Relaxed structures: P63/mmc Mg3BN3(10-12) on I4/mmm Ca2ZnN2(001)

1 cell of Mg3BN3(10-12) on 5 of Ca2ZnN2(001), with [1-210] along [010]; the film is strained by +4.1% and +1.2% in the plane and −2.3% along its normal. The learned potential PET-MAD placed the film on the substrate, for up to three pairs of terminations. DFT then relaxed up to 6 Å on each side of the interface, with the rest of the substrate held and the rest of the film rigid, and the same atoms of each slab alone.

The interface (14 B, 40 Ca, 42 Mg, 82 N and 20 Zn atoms), relaxed in r2SCAN+rVV10:
198
Lattice="3.5633 0 0 0 17.8163 0 0 0 57.6" pbc="T T F"
Ca 0.001 0.002 7.1
Ca 0.001 3.565 7.1
Ca 0.001 7.128 7.1
Ca 0.001 10.691 7.1
Ca 0.001 14.255 7.1
N 1.78 1.784 7.342
N 1.78 5.347 7.342
N 1.78 8.911 7.342
N 1.78 12.474 7.342
N 1.78 16.037 7.342
Zn 1.783 1.784 9.169
Zn 1.783 5.347 9.169
Zn 1.783 8.91 9.169
Zn 1.783 12.473 9.169
Zn 1.783 16.037 9.169
N 1.784 1.78 10.988
N 1.784 5.343 10.988
N 1.784 8.906 10.988
N 1.784 12.469 10.988
N 1.784 16.033 10.988
Ca 0 -0.001 11.191
Ca 0 3.562 11.191
Ca 0 7.126 11.191
Ca 0 10.689 11.191
Ca 0 14.252 11.191
Ca 1.782 1.782 13.357
Ca 1.782 5.345 13.357
Ca 1.782 8.908 13.357
Ca 1.782 12.471 13.357
Ca 1.782 16.035 13.357
N 0 0 13.57
N 0 3.563 13.57
N 0 7.127 13.57
N 0 10.69 13.57
N 0 14.253 13.57
Zn 0 0 15.397
Zn 0 3.563 15.397
Zn 0 7.127 15.397
Zn 0 10.69 15.397
Zn 0 14.253 15.397
N 0 0 17.223
N 0 3.563 17.223
N 0 7.127 17.223
N 0 10.69 17.223
N 0 14.253 17.223
Ca 1.782 1.782 17.435
Ca 1.782 5.345 17.435
Ca 1.782 8.908 17.435
Ca 1.782 12.471 17.435
Ca 1.782 16.035 17.435
Ca 0 0 19.622
Ca 0 3.563 19.622
Ca 0 7.127 19.622
Ca 0 10.69 19.622
Ca 0 14.253 19.622
N 1.782 1.782 19.835
N 1.782 5.345 19.835
N 1.782 8.908 19.835
N 1.782 12.471 19.835
N 1.782 16.035 19.835
Zn 1.782 1.782 21.661
Zn 1.782 5.345 21.661
Zn 1.782 8.908 21.661
Zn 1.782 12.471 21.661
Zn 1.782 16.035 21.661
N 1.782 1.782 23.488
N 1.782 5.345 23.488
N 1.782 8.908 23.488
N 1.782 12.471 23.488
N 1.782 16.035 23.488
Ca 0 0 23.7
Ca 0 3.563 23.7
Ca 0 7.127 23.7
Ca 0 10.69 23.7
Ca 0 14.253 23.7
Ca 1.811 8.852 25.774
Ca 1.768 5.316 25.887
N 0.011 7.127 25.949
Ca 1.805 12.494 25.891
Ca 1.73 1.788 25.954
N 3.538 10.674 25.982
Ca 1.785 16.092 26.009
N 0.018 0.002 26.06
N 3.537 3.577 26.271
N 0.04 14.22 26.415
Zn 3.527 7.18 27.737
Zn 0.211 10.407 27.722
Zn 3.275 0.156 27.876
Zn 3.452 3.632 28.121
Zn 0.314 14.303 28.245
Ca 2.191 12.074 29.385
N 2.571 0.241 29.525
N 3.482 7.178 29.513
N 0.429 10.553 29.494
Ca 1.566 5.572 29.834
N 3.397 3.886 29.982
Ca 1.821 8.704 30.003
N 0.607 13.96 30.09
Ca 0.765 16.854 30.547
Ca 1.799 2.201 30.604
Mg 2.425 13.805 31.342
Mg 0.56 11.012 31.473
Mg 3.102 4.556 32.088
N 2.352 11.537 32.071
N 0.732 8.62 32.305
N 2.551 17.106 32.323
B 0.878 7.274 32.399
N 1.11 5.942 32.536
B 2.536 15.9 32.829
N 2.755 2.739 32.883
Mg 2.478 9.508 33.055
N 2.521 14.601 33.226
Mg 2.735 0.827 33.626
Mg 2.515 12.452 33.928
Mg 0.991 2.99 33.965
Mg 0.743 14.569 34.309
Mg 0.949 5.958 34.837
N 0.935 0.812 34.902
N 0.741 12.57 34.916
N 2.564 9.548 35.098
B 0.895 17.354 35.33
B 2.641 8.235 35.374
Mg 0.778 10.632 35.626
N 0.912 4.08 35.713
N 2.712 6.922 35.66
N 0.849 16.077 35.761
Mg 0.871 2.175 36.596
Mg 2.692 4.586 36.649
Mg 0.856 13.319 36.8
Mg 2.644 15.749 36.906
N 2.642 13.799 37.65
N 2.64 1.912 37.727
N 0.861 10.817 37.717
Mg 2.641 7.235 37.88
B 2.64 0.629 38.132
B 0.858 9.536 38.13
Mg 2.641 11.842 38.38
N 0.859 8.256 38.543
N 2.644 17.161 38.535
N 2.643 5.279 38.611
Mg 2.64 3.328 39.354
Mg 0.861 5.649 39.517
Mg 2.642 14.561 39.528
Mg 0.863 16.881 39.689
N 0.86 14.93 40.433
N 0.859 3.043 40.51
N 2.643 11.948 40.501
Mg 0.859 8.367 40.663
B 0.859 1.76 40.915
B 2.64 10.667 40.914
Mg 0.86 12.973 41.163
N 0.862 0.476 41.318
N 2.64 9.387 41.327
N 0.861 6.411 41.395
Mg 0.859 4.459 42.138
Mg 2.642 6.781 42.3
Mg 0.86 15.692 42.312
Mg 2.644 0.196 42.472
N 2.642 16.062 43.216
N 2.64 4.175 43.294
N 0.861 13.08 43.284
Mg 2.641 9.498 43.447
B 2.64 2.891 43.699
B 0.858 11.799 43.697
Mg 2.641 14.104 43.947
N 2.644 1.608 44.101
N 0.859 10.518 44.11
N 2.643 7.542 44.178
Mg 2.64 5.59 44.921
Mg 0.861 7.912 45.083
Mg 2.642 16.823 45.095
Mg 0.862 1.392 45.246
N 0.859 17.237 45.981
N 0.859 5.315 46.107
N 2.642 14.348 46.087
Mg 0.852 10.657 46.2
B 2.636 13.043 46.399
B 0.858 4.024 46.552
N 2.635 11.746 46.734
Mg 0.858 15.35 46.8
N 0.866 2.724 46.895
N 0.849 8.752 46.953
Mg 0.847 6.713 47.744
Mg 0.859 0.453 47.767
Mg 2.631 8.945 47.902
Mg 2.645 2.6 48.279
N 2.639 0.555 48.662
Mg 2.634 11.986 48.772
N 2.621 7.036 48.957
N 0.857 15.357 49.013
N 2.694 4.386 49.086
B 2.645 5.66 49.167
B 0.855 14.054 49.342
Mg 2.637 16.517 49.305
N 0.853 12.735 49.556
N 2.634 10.116 49.845
Mg 0.852 10.81 50.407
Mg 2.628 8.237 50.526

The strained slab of P63/mmc Mg3BN3(10-12) alone (14 B, 42 Mg and 42 N atoms), relaxed in r2SCAN+rVV10:
98
Lattice="3.5633 0 0 0 17.8163 0 0 0 33.6" pbc="T T F"
Mg 2.682 13.042 7.171
Mg 0.89 10.473 7.309
N 2.671 11.174 7.891
N 0.887 8.554 8.175
B 0.872 7.235 8.402
Mg 2.636 4.798 8.489
B 2.623 15.659 8.515
N 2.485 16.935 8.539
N 0.856 5.93 8.745
N 2.7 14.287 8.729
Mg 2.669 9.3 8.957
N 2.627 2.902 9.055
Mg 2.62 0.839 9.46
Mg 2.675 12.338 9.799
Mg 0.845 2.972 9.961
Mg 0.897 14.569 9.962
N 0.893 12.548 10.746
N 0.836 0.752 10.821
Mg 0.86 5.958 10.949
N 2.667 9.552 10.989
B 0.851 17.263 11.164
B 2.654 8.252 11.322
Mg 0.886 10.635 11.535
N 2.641 6.946 11.633
N 0.861 15.97 11.598
N 0.858 4.035 11.724
Mg 0.858 2.058 12.497
Mg 2.64 4.43 12.636
Mg 0.862 13.404 12.613
Mg 2.645 15.722 12.807
N 2.641 1.885 13.628
N 0.862 10.79 13.619
N 2.643 13.772 13.551
Mg 2.641 7.208 13.781
B 2.641 0.601 14.033
B 0.859 9.509 14.032
Mg 2.642 11.814 14.281
N 0.86 8.228 14.445
N 2.645 17.134 14.436
N 2.643 5.252 14.513
Mg 2.641 3.3 15.256
Mg 0.861 5.622 15.418
Mg 2.642 14.533 15.43
Mg 0.864 16.853 15.591
N 0.861 14.903 16.334
N 0.86 3.016 16.412
N 2.644 11.921 16.402
Mg 0.86 8.339 16.565
B 0.859 1.732 16.817
B 2.641 10.64 16.815
Mg 0.861 12.945 17.065
N 0.863 0.449 17.22
N 2.641 9.36 17.228
N 0.862 6.383 17.296
Mg 0.86 4.432 18.039
Mg 2.643 6.753 18.201
Mg 0.861 15.664 18.213
Mg 2.645 0.168 18.374
N 2.643 16.034 19.118
N 2.641 4.147 19.195
N 0.862 13.052 19.185
Mg 2.641 9.47 19.348
B 2.641 2.864 19.6
B 0.859 11.771 19.598
Mg 2.642 14.077 19.848
N 2.645 1.58 20.003
N 0.86 10.491 20.011
N 2.643 7.514 20.079
Mg 2.641 5.563 20.822
Mg 0.861 7.885 20.985
Mg 2.642 16.796 20.996
Mg 0.863 1.365 21.147
N 0.86 17.209 21.882
N 0.86 5.288 22.009
N 2.643 14.32 21.988
Mg 0.853 10.63 22.102
B 2.637 13.016 22.3
B 0.859 3.996 22.453
N 2.636 11.718 22.636
Mg 0.859 15.323 22.701
N 0.867 2.697 22.797
N 0.85 8.724 22.855
Mg 0.848 6.686 23.645
Mg 0.86 0.426 23.668
Mg 2.632 8.918 23.803
Mg 2.646 2.573 24.181
N 2.64 0.528 24.563
Mg 2.635 11.958 24.674
N 2.621 7.008 24.858
N 0.857 15.329 24.914
N 2.694 4.358 24.987
B 2.646 5.633 25.068
B 0.856 14.027 25.244
Mg 2.638 16.489 25.206
N 0.853 12.708 25.458
N 2.634 10.088 25.746
Mg 0.853 10.783 26.308
Mg 2.629 8.209 26.427

The interface (14 B, 40 Ca, 42 Mg, 82 N and 20 Zn atoms), relaxed in r2SCAN+rVV10:
198
Lattice="3.5633 0 0 0 17.8163 0 0 0 60.48" pbc="T T F"
Ca 0.001 0.002 7.833
Ca 0.001 3.565 7.833
Ca 0.001 7.128 7.833
Ca 0.001 10.691 7.833
Ca 0.001 14.255 7.833
N 1.78 1.784 8.075
N 1.78 5.347 8.075
N 1.78 8.911 8.075
N 1.78 12.474 8.075
N 1.78 16.037 8.075
Zn 1.783 1.784 9.902
Zn 1.783 5.347 9.902
Zn 1.783 8.91 9.902
Zn 1.783 12.473 9.902
Zn 1.783 16.037 9.902
N 1.784 1.78 11.721
N 1.784 5.343 11.721
N 1.784 8.906 11.721
N 1.784 12.469 11.721
N 1.784 16.033 11.721
Ca 0 -0.001 11.924
Ca 0 3.562 11.924
Ca 0 7.126 11.924
Ca 0 10.689 11.924
Ca 0 14.252 11.924
Ca 1.782 1.782 14.091
Ca 1.782 5.345 14.091
Ca 1.782 8.908 14.091
Ca 1.782 12.471 14.091
Ca 1.782 16.035 14.091
N 0 0 14.303
N 0 3.563 14.303
N 0 7.127 14.303
N 0 10.69 14.303
N 0 14.253 14.303
Zn 0 0 16.129
Zn 0 3.563 16.129
Zn 0 7.127 16.129
Zn 0 10.69 16.129
Zn 0 14.253 16.129
N 0 0 17.956
N 0 3.563 17.956
N 0 7.127 17.956
N 0 10.69 17.956
N 0 14.253 17.956
Ca 1.782 1.782 18.168
Ca 1.782 5.345 18.168
Ca 1.782 8.908 18.168
Ca 1.782 12.471 18.168
Ca 1.782 16.035 18.168
Ca 0 0 20.355
Ca 0 3.563 20.355
Ca 0 7.127 20.355
Ca 0 10.69 20.355
Ca 0 14.253 20.355
N 1.782 1.782 20.568
N 1.782 5.345 20.568
N 1.782 8.908 20.568
N 1.782 12.471 20.568
N 1.782 16.035 20.568
Zn 1.782 1.782 22.394
Zn 1.782 5.345 22.394
Zn 1.782 8.908 22.394
Zn 1.782 12.471 22.394
Zn 1.782 16.035 22.394
N 1.782 1.782 24.221
N 1.782 5.345 24.221
N 1.782 8.908 24.221
N 1.782 12.471 24.221
N 1.782 16.035 24.221
Ca 0 0 24.433
Ca 0 3.563 24.433
Ca 0 7.127 24.433
Ca 0 10.69 24.433
Ca 0 14.253 24.433
Ca 1.789 1.774 26.601
Ca 1.779 5.369 26.63
Ca 1.776 8.917 26.645
Ca 1.791 12.455 26.61
Ca 1.799 16.009 26.584
N 3.558 0 26.748
N 0.003 10.68 26.843
N 0.01 14.243 26.761
N 0.006 3.571 26.861
N 3.561 7.13 26.872
Zn 0.105 17.753 28.547
Zn 0.071 14.165 28.575
Zn 3.553 3.634 28.678
Zn 3.514 7.157 28.709
Zn 3.547 10.671 28.68
N 0.236 17.751 30.327
N 0.136 14.115 30.372
Ca 1.877 1.719 30.483
N 3.523 3.638 30.507
N 3.474 7.115 30.543
N 3.527 10.656 30.504
Ca 2.016 15.87 30.63
Ca 1.7 5.414 30.689
Ca 1.83 12.432 30.745
Ca 1.685 8.956 30.934
Mg 0.516 0.028 32.41
Mg 3.489 3.009 32.544
N 1.62 1.78 32.768
N 2.275 16.72 32.77
N 1.439 9.295 33.477
B 2.686 15.891 33.698
B 1.345 8.041 33.91
Mg 3.031 5.837 33.987
Mg 3.209 10.05 34.139
N 2.981 3.918 34.367
N 1.246 6.788 34.385
Mg 2.538 1.781 34.637
N 3.026 15.136 34.745
Mg 1.17 3.979 35.357
Mg 3.015 13.282 35.477
Mg 1.22 15.386 35.662
N 1.097 1.542 36.188
N 3.073 10.292 36.243
N 1.233 13.229 36.34
Mg 1.222 6.767 36.529
B 1.147 0.284 36.667
B 3.034 9.026 36.7
Mg 1.267 11.303 36.942
N 1.206 4.81 37.225
N 2.999 7.764 37.159
N 1.197 16.842 37.174
Mg 1.191 2.818 37.91
Mg 2.987 5.151 38.138
Mg 1.201 14.035 38.187
Mg 2.984 16.465 38.3
N 2.982 14.515 39.043
N 2.98 2.628 39.121
N 1.201 11.533 39.111
Mg 2.98 7.951 39.274
B 2.98 1.345 39.526
B 1.198 10.252 39.524
Mg 2.981 12.557 39.774
N 2.984 0.061 39.929
N 1.198 8.972 39.937
N 2.982 5.995 40.005
Mg 2.98 4.044 40.748
Mg 1.2 6.365 40.91
Mg 2.981 15.277 40.922
Mg 1.202 17.597 41.083
N 1.2 15.646 41.827
N 1.199 3.759 41.904
N 2.983 12.664 41.894
Mg 1.199 9.083 42.057
B 1.198 2.476 42.309
B 2.98 11.383 42.307
Mg 1.2 13.689 42.557
N 1.202 1.192 42.712
N 2.98 10.103 42.72
N 1.201 7.127 42.788
Mg 1.199 5.175 43.531
Mg 2.982 7.497 43.694
Mg 1.2 16.408 43.705
Mg 2.984 0.912 43.866
N 2.982 16.778 44.61
N 2.98 4.891 44.687
N 1.201 13.796 44.677
Mg 2.98 10.214 44.84
B 2.98 3.607 45.092
B 1.198 12.515 45.09
Mg 2.981 14.82 45.34
N 2.984 2.324 45.495
N 1.198 11.234 45.503
N 2.982 8.258 45.572
Mg 2.98 6.306 46.314
Mg 1.2 8.628 46.477
Mg 2.981 17.539 46.488
Mg 1.201 2.064 46.631
N 1.199 0.138 47.419
N 1.199 5.963 47.449
N 2.982 15.001 47.481
Mg 1.199 11.382 47.645
B 2.98 13.705 47.835
B 1.198 4.69 47.897
Mg 1.199 16.02 48.147
N 2.981 12.422 48.249
N 1.201 3.426 48.356
N 1.201 9.427 48.381
Mg 1.2 7.334 49.012
Mg 1.198 1.103 49.238
Mg 2.982 9.352 49.211
Mg 2.982 3.299 49.607
N 2.981 7.435 50.031
N 2.978 1.308 50.215
Mg 2.978 12.947 50.265
N 1.197 16.197 50.302
B 2.981 6.221 50.564
B 1.195 14.889 50.648
Mg 2.978 17.178 50.622
N 1.196 13.587 50.864
N 2.979 4.96 51.007
Mg 1.195 4.443 52
Mg 2.976 1.976 52.237
N 1.194 2.637 52.666

The strained slab of P63/mmc Mg3BN3(10-12) alone (14 B, 42 Mg and 42 N atoms), relaxed in r2SCAN+rVV10:
98
Lattice="3.5633 0 0 0 17.8163 0 0 0 34.56" pbc="T T F"
N 1.185 2.28 6.965
Mg 2.967 2.959 7.334
Mg 1.186 0.471 7.558
N 2.967 17.747 8.556
N 1.187 9.183 8.751
Mg 2.968 5.581 8.946
B 1.186 7.878 8.954
B 2.969 16.502 9.041
N 1.186 6.563 9.283
Mg 2.968 9.876 9.306
N 2.967 3.647 9.37
N 2.97 15.3 9.614
Mg 2.968 1.624 9.901
Mg 1.186 3.819 10.322
Mg 2.969 13.36 10.329
Mg 1.188 15.39 10.614
N 1.186 1.505 11.2
N 1.188 13.296 11.227
Mg 1.186 6.709 11.428
N 2.969 10.298 11.366
B 1.187 0.246 11.673
B 2.968 9.008 11.752
Mg 1.188 11.334 11.914
N 2.968 7.712 12.109
N 1.186 4.773 12.171
N 1.189 16.799 12.152
Mg 1.186 2.837 12.923
Mg 2.968 5.176 13.083
Mg 1.187 14.037 13.138
Mg 2.971 16.451 13.267
N 2.969 14.5 14.011
N 2.967 2.613 14.088
N 1.188 11.518 14.079
Mg 2.967 7.936 14.242
B 2.967 1.33 14.493
B 1.185 10.237 14.492
Mg 2.968 12.543 14.741
N 2.971 0.046 14.896
N 1.185 8.957 14.905
N 2.969 5.981 14.973
Mg 2.967 4.029 15.716
Mg 1.187 6.351 15.878
Mg 2.968 15.262 15.89
Mg 1.19 17.582 16.051
N 1.187 15.632 16.794
N 1.186 3.744 16.872
N 2.97 12.65 16.862
Mg 1.186 9.068 17.025
B 1.185 2.461 17.277
B 2.967 11.369 17.275
Mg 1.187 13.674 17.525
N 1.189 1.177 17.68
N 2.967 10.088 17.688
N 1.188 7.112 17.756
Mg 1.186 5.16 18.499
Mg 2.969 7.482 18.661
Mg 1.187 16.393 18.673
Mg 2.971 0.897 18.834
N 1.188 13.781 19.645
N 2.969 16.763 19.578
N 2.967 4.876 19.655
Mg 2.967 10.199 19.808
B 2.967 3.593 20.06
B 1.185 12.5 20.058
Mg 2.968 14.805 20.308
N 2.971 2.309 20.463
N 2.969 8.243 20.539
N 1.185 11.22 20.471
Mg 2.967 6.292 21.282
Mg 1.187 8.613 21.445
Mg 2.968 17.524 21.456
Mg 1.188 2.05 21.599
N 1.186 0.124 22.387
N 1.186 5.948 22.417
N 2.969 14.987 22.449
Mg 1.186 11.367 22.613
B 2.967 13.69 22.802
B 1.185 4.676 22.865
Mg 1.186 16.006 23.115
N 2.968 12.407 23.217
N 1.188 3.411 23.324
N 1.188 9.413 23.349
Mg 1.187 7.319 23.98
Mg 1.185 1.088 24.206
Mg 2.969 9.337 24.179
Mg 2.969 3.284 24.574
N 2.968 7.42 24.999
N 2.965 1.294 25.183
Mg 2.965 12.933 25.233
N 1.184 16.183 25.27
B 2.967 6.206 25.532
B 1.182 14.874 25.616
Mg 2.965 17.164 25.59
N 1.183 13.572 25.832
N 2.966 4.945 25.975
Mg 1.182 4.428 26.968
Mg 2.963 1.961 27.205
N 1.181 2.622 27.633
